Relaxed point defects in Ni3Ta7O20 (Cmm2)

Each is one defect in a periodic cell, named by the atoms that it adds and removes. Nearby atoms may have rearranged, and its site needn't be the most stable one. Unless it was free, the lattice is the bulk crystal's, which may come from another functional.

One O vacancy (Ni12O79Ta28, net moment 18.4 μB), relaxed in r2SCAN:
119
Lattice="6.6803 -6.6644 0 13.3606 0 0 26.7212 0 15.3592" pbc="T T T"
Ni 13.361 -6.529 0.018
O 5.36 -3.364 0.028
O 8.001 -3.364 0.028
Ni 10.015 -3.346 0.095
Ni 16.706 -3.346 0.095
Ni 13.361 -0.056 0.133
O 13.361 -5.226 1.481
O 10.025 -4.74 1.492
O 16.696 -4.74 1.492
Ta 6.68 -2.99 1.503
O 10.005 -1.927 1.484
O 16.716 -1.927 1.484
O 13.361 -1.389 1.493
O 6.68 -1.199 1.506
Ta 10.012 -6.664 1.629
Ta 16.709 -6.664 1.629
Ta 13.361 -3.319 1.654
Ni 10.008 -3.337 2.94
Ni 16.713 -3.337 2.94
Ni 13.361 -0.114 2.95
Ni 13.361 -6.537 3.024
O 18.77 -3.349 3.014
O 21.311 -3.349 3.014
O 15.425 -6.65 3.118
O 24.656 -6.65 3.118
O 12.083 -3.326 3.126
O 14.639 -3.326 3.126
O 11.325 -0.007 3.109
O 15.397 -0.007 3.109
Ta 20.041 -3.3 4.529
O 20.041 -5.318 4.612
O 20.041 -1.354 4.637
Ta 10.021 0 4.626
Ta 16.7 0 4.626
O 26.721 -5.333 4.674
O 16.707 -4.683 4.655
O 23.375 -4.683 4.655
Ta 13.361 -3.383 4.667
O 16.703 -1.984 4.661
O 23.379 -1.984 4.661
O 13.361 -1.378 4.717
Ta 20.041 -6.634 5.982
O 18.696 -3.352 6.03
O 21.386 -3.352 6.03
Ta 16.73 -3.336 6.028
Ta 23.352 -3.336 6.028
O 18.064 -6.654 6.079
O 22.018 -6.654 6.079
O 14.735 -3.349 6.082
O 25.347 -3.349 6.082
O 18.057 -0.01 6.073
Ta 20.041 -0.031 6.119
O 22.025 -0.01 6.073
O 26.721 -5.348 7.646
Ni 26.721 -3.351 7.636
Ni 20.041 -3.341 7.614
O 20.041 -1.355 7.648
Ni 16.695 -0.004 7.637
Ni 23.386 -0.004 7.637
O 20.041 -5.387 7.667
O 23.368 -4.63 7.657
O 30.074 -4.63 7.657
O 16.715 -2.045 7.654
O 23.366 -2.045 7.654
O 26.721 -1.293 7.662
Ta 23.372 -3.337 9.06
Ta 30.07 -3.337 9.06
Ta 20.041 -0.01 9.061
Ta 26.721 -0.025 9.051
O 21.4 -3.341 9.297
O 25.351 -3.34 9.293
O 28.091 -3.34 9.293
O 32.042 -3.341 9.297
O 18.068 -0.009 9.295
O 22.013 -0.009 9.295
O 24.746 -0.009 9.302
O 28.697 -0.009 9.302
O 33.402 -5.362 10.737
O 23.38 -4.651 10.738
O 30.062 -4.651 10.738
Ta 33.402 -3.352 10.674
Ta 26.721 -3.342 10.654
O 23.377 -2.022 10.741
O 30.065 -2.022 10.741
O 26.721 -1.321 10.731
Ta 23.377 -0.002 10.662
Ta 30.066 -0.002 10.662
O 26.721 -5.356 10.751
O 33.402 -1.333 10.759
O 31.385 -6.663 12.215
O 35.418 -6.663 12.215
O 25.396 -3.35 12.21
O 28.047 -3.35 12.21
O 32.07 -3.344 12.219
O 34.733 -3.344 12.219
O 22.064 -0.006 12.226
O 31.379 -0.006 12.226
Ta 33.402 -6.663 12.341
Ta 30.058 -3.333 12.34
Ta 36.745 -3.333 12.34
Ta 33.402 -0.024 12.32
O 26.721 -1.398 13.607
O 33.402 -5.309 13.695
O 40.082 -5.309 13.663
O 30.071 -4.7 13.666
O 36.732 -4.7 13.666
O 30.054 -1.966 13.664
O 36.749 -1.966 13.664
O 33.402 -1.384 13.679
Ta 33.402 -3.35 13.948
Ta 36.717 -6.663 13.953
Ta 43.446 -6.663 13.953
Ta 40.082 -3.34 13.952
O 35.407 -6.65 15.294
O 38.033 -6.652 15.277
O 42.131 -6.652 15.277
O 44.756 -6.65 15.294
O 38.784 -3.32 15.285
O 41.38 -3.32 15.285
